Relaxed structures: Fm-3m Al(111) on Pbca ZnSb(001)

14 cells of Al(111) on 2 of ZnSb(001), with [2-1-1] along [110]; the film is strained by +2.2% and −2.8% in the plane and +0.5% along its normal. The learned potential PET-MAD placed the film on the substrate, for up to three pairs of terminations. DFT then relaxed up to 6 Å on each side of the interface, with the rest of the substrate held and the rest of the film rigid, and the same atoms of each slab alone.

The interface (Al84Sb48Zn48), relaxed in r2SCAN+rVV10:
180
Lattice="6.194 7.6915 0 -6.194 7.6915 0 0 0 50.4" pbc="T T F"
Sb -2.236 4.362 7.154
Sb -0.871 8.212 7.158
Sb 5.323 8.212 7.158
Sb -2.236 12.053 7.154
Zn -0.221 2.819 8.119
Zn -2.894 6.662 8.097
Zn 3.3 6.662 8.097
Zn -0.221 10.511 8.119
Sb 2.211 3.234 9.063
Sb -5.319 7.08 9.064
Sb 0.875 7.08 9.064
Sb 2.211 10.926 9.063
Zn -0.663 5.002 9.331
Zn -2.467 8.832 9.328
Zn 3.727 8.832 9.328
Zn -0.663 12.693 9.331
Zn 0.305 0.861 11.171
Zn -3.404 4.704 11.17
Zn 2.79 4.704 11.17
Zn 0.305 8.552 11.171
Sb -0.928 3.227 11.329
Sb -2.169 7.071 11.328
Sb 4.025 7.071 11.328
Sb -0.928 10.919 11.329
Sb 0.881 4.485 13.093
Sb -3.978 8.331 13.093
Sb 2.216 8.331 13.093
Sb 0.881 12.177 13.093
Zn -0.241 6.884 13.231
Zn -2.856 10.729 13.231
Zn 3.338 10.729 13.231
Zn -0.241 14.575 13.231
Zn 0.241 3.038 15.232
Zn -3.338 6.883 15.232
Zn 2.856 6.883 15.232
Zn 0.241 10.729 15.232
Sb -2.216 4.485 15.37
Sb -0.881 8.331 15.37
Sb 5.313 8.331 15.37
Sb -2.216 12.177 15.37
Sb 2.216 3.206 17.142
Sb -5.313 7.052 17.142
Sb 0.881 7.052 17.142
Sb 2.216 10.898 17.142
Zn -0.241 4.654 17.28
Zn -2.856 8.499 17.28
Zn 3.338 8.499 17.28
Zn -0.241 12.345 17.28
Zn 0.241 0.808 19.281
Zn -3.338 4.654 19.281
Zn 2.856 4.654 19.281
Zn 0.241 8.499 19.281
Sb -0.881 3.206 19.419
Sb -2.216 7.052 19.419
Sb 3.978 7.052 19.419
Sb -0.881 10.898 19.419
Sb 0.881 4.485 21.19
Sb -3.978 8.331 21.19
Sb 2.216 8.331 21.19
Sb 0.881 12.177 21.19
Zn -0.241 6.884 21.328
Zn -2.856 10.729 21.328
Zn 3.338 10.729 21.328
Zn -0.241 14.575 21.328
Zn 0.241 3.038 23.329
Zn -3.338 6.883 23.329
Zn 2.856 6.883 23.329
Zn 0.241 10.729 23.329
Sb -2.216 4.485 23.467
Sb -0.881 8.331 23.467
Sb 5.313 8.331 23.467
Sb -2.216 12.177 23.467
Sb 2.204 3.204 25.226
Sb -5.313 7.027 25.221
Sb 0.887 7.053 25.229
Sb 2.209 10.877 25.212
Zn -0.239 4.673 25.359
Zn -2.864 8.512 25.364
Zn 3.354 8.502 25.374
Zn -0.264 12.328 25.401
Zn 0.141 0.823 27.289
Zn -3.256 4.691 27.255
Zn 2.921 4.635 27.35
Zn 0.214 8.479 27.364
Sb -0.901 3.23 27.478
Sb 3.99 7.045 27.509
Sb -2.193 7.08 27.506
Sb -0.907 10.861 27.557
Sb -4.105 8.387 29.131
Sb 0.965 12.336 29.052
Sb 0.927 4.584 29.205
Sb 2.213 8.483 29.193
Zn -0.325 7.023 29.535
Zn 3.396 10.956 29.462
Zn -0.308 14.663 29.497
Zn -2.822 10.769 29.558
Al -0.412 0.678 31.733
Al 0.078 3.39 31.675
Al -2.186 5.022 31.672
Al -4.318 6.722 31.672
Al 3.109 7.254 31.657
Al -1.676 7.792 31.709
Al -1.284 10.548 31.736
Al 1.345 11.626 31.693
Al 2.739 4.545 31.768
Al 0.879 8.898 31.827
Al -3.92 9.455 31.832
Al 3.589 9.978 31.837
Al -0.864 13.31 31.754
Al 0.503 6.132 31.89
Al -0.983 2.15 34.143
Al 1.647 3.251 34.126
Al -0.557 4.878 34.12
Al -2.747 6.539 34.118
Al 4.767 7.084 34.08
Al -0.138 7.639 34.134
Al -4.962 8.169 34.093
Al 2.528 8.716 34.111
Al -2.327 9.301 34.128
Al 3.006 11.506 34.096
Al -1.9 12.022 34.11
Al 0.78 13.118 34.083
Al 2.111 5.993 34.19
Al 0.339 10.384 34.162
Al 0.627 1.952 36.468
Al -1.585 3.601 36.468
Al 1.069 4.699 36.468
Al -3.797 5.249 36.468
Al 3.724 5.798 36.468
Al -1.143 6.348 36.468
Al 1.512 7.446 36.468
Al -3.355 7.996 36.468
Al 4.167 8.545 36.468
Al -0.7 9.095 36.468
Al 1.954 10.193 36.468
Al -2.912 10.743 36.468
Al -0.258 11.842 36.468
Al 0.185 14.589 36.468
Al -0.405 0.671 38.777
Al 0.037 3.418 38.777
Al 2.692 4.516 38.777
Al -2.175 5.066 38.777
Al 0.48 6.165 38.777
Al -4.387 6.714 38.777
Al 3.134 7.263 38.777
Al -1.733 7.813 38.777
Al 0.922 8.912 38.777
Al -3.945 9.461 38.777
Al 3.577 10.01 38.777
Al -1.29 10.56 38.777
Al 1.365 11.659 38.777
Al -0.848 13.307 38.777
Al -0.994 2.171 41.077
Al 1.66 3.27 41.077
Al -0.552 4.918 41.077
Al 2.103 6.017 41.077
Al -2.764 6.566 41.077
Al 4.757 7.115 41.077
Al -0.109 7.665 41.077
Al -4.976 8.214 41.077
Al 2.545 8.764 41.077
Al -2.322 9.313 41.077
Al 0.333 10.412 41.077
Al 2.988 11.511 41.077
Al -1.879 12.06 41.077
Al 0.776 13.159 41.077
Al 0.628 2.01 43.401
Al -1.584 3.659 43.401
Al 1.071 4.757 43.401
Al -3.796 5.307 43.401
Al 3.725 5.856 43.401
Al -1.142 6.405 43.401
Al 1.513 7.504 43.401
Al -3.354 8.054 43.401
Al 4.168 8.603 43.401
Al -0.699 9.152 43.401
Al 1.955 10.251 43.401
Al -2.911 10.801 43.401
Al -0.257 11.899 43.401
Al 0.186 14.646 43.401

The strained slab of Fm-3m Al(111) alone (Al84), relaxed in r2SCAN+rVV10:
84
Lattice="6.194 7.6915 0 -6.194 7.6915 0 0 0 25.6" pbc="T T F"
Al -0.412 0.652 7.022
Al 0.03 3.397 7.021
Al 2.685 4.497 7.022
Al -2.182 5.045 7.022
Al 0.473 6.144 7.021
Al -4.394 6.695 7.022
Al 3.127 7.244 7.021
Al -1.739 7.793 7.023
Al 0.913 8.891 7.022
Al -3.95 9.442 7.022
Al 3.568 9.99 7.021
Al -1.297 10.541 7.022
Al 1.357 11.639 7.022
Al -0.854 13.288 7.022
Al -1.002 2.131 9.348
Al 1.654 3.23 9.347
Al -0.558 4.878 9.347
Al 2.094 5.977 9.347
Al -2.771 6.526 9.348
Al 4.75 7.075 9.347
Al -0.116 7.625 9.346
Al -4.983 8.174 9.346
Al 2.538 8.724 9.346
Al -2.329 9.273 9.347
Al 0.326 10.372 9.347
Al 2.981 11.471 9.347
Al -1.886 12.02 9.347
Al 0.768 13.118 9.347
Al 0.613 1.982 11.646
Al -1.599 3.63 11.646
Al 1.056 4.729 11.646
Al -3.811 5.278 11.646
Al 3.71 5.828 11.646
Al -1.157 6.377 11.646
Al 1.498 7.476 11.646
Al -3.369 8.025 11.646
Al 4.153 8.575 11.646
Al -0.714 9.124 11.646
Al 1.94 10.223 11.646
Al -2.926 10.772 11.646
Al -0.272 11.871 11.646
Al 0.171 14.618 11.646
Al -0.419 0.7 13.955
Al 0.023 3.447 13.955
Al 2.678 4.546 13.955
Al -2.189 5.095 13.955
Al 0.466 6.194 13.955
Al -4.401 6.743 13.955
Al 3.12 7.293 13.955
Al -1.747 7.842 13.955
Al 0.908 8.941 13.955
Al -3.959 9.49 13.955
Al 3.563 10.04 13.955
Al -1.304 10.589 13.955
Al 1.351 11.688 13.955
Al -0.862 13.336 13.955
Al -1.008 2.2 16.255
Al 1.646 3.299 16.255
Al -0.566 4.947 16.255
Al 2.089 6.046 16.255
Al -2.778 6.596 16.255
Al 4.744 7.145 16.255
Al -0.123 7.694 16.255
Al -4.99 8.244 16.255
Al 2.531 8.793 16.255
Al -2.336 9.342 16.255
Al 0.319 10.441 16.255
Al 2.974 11.54 16.255
Al -1.893 12.089 16.255
Al 0.762 13.188 16.255
Al 0.614 2.04 18.579
Al -1.598 3.688 18.579
Al 1.057 4.787 18.579
Al -3.81 5.336 18.579
Al 3.711 5.886 18.579
Al -1.155 6.435 18.579
Al 1.499 7.534 18.579
Al -3.368 8.083 18.579
Al 4.154 8.633 18.579
Al -0.713 9.182 18.579
Al 1.942 10.281 18.579
Al -2.925 10.83 18.579
Al -0.271 11.929 18.579
Al 0.172 14.676 18.579
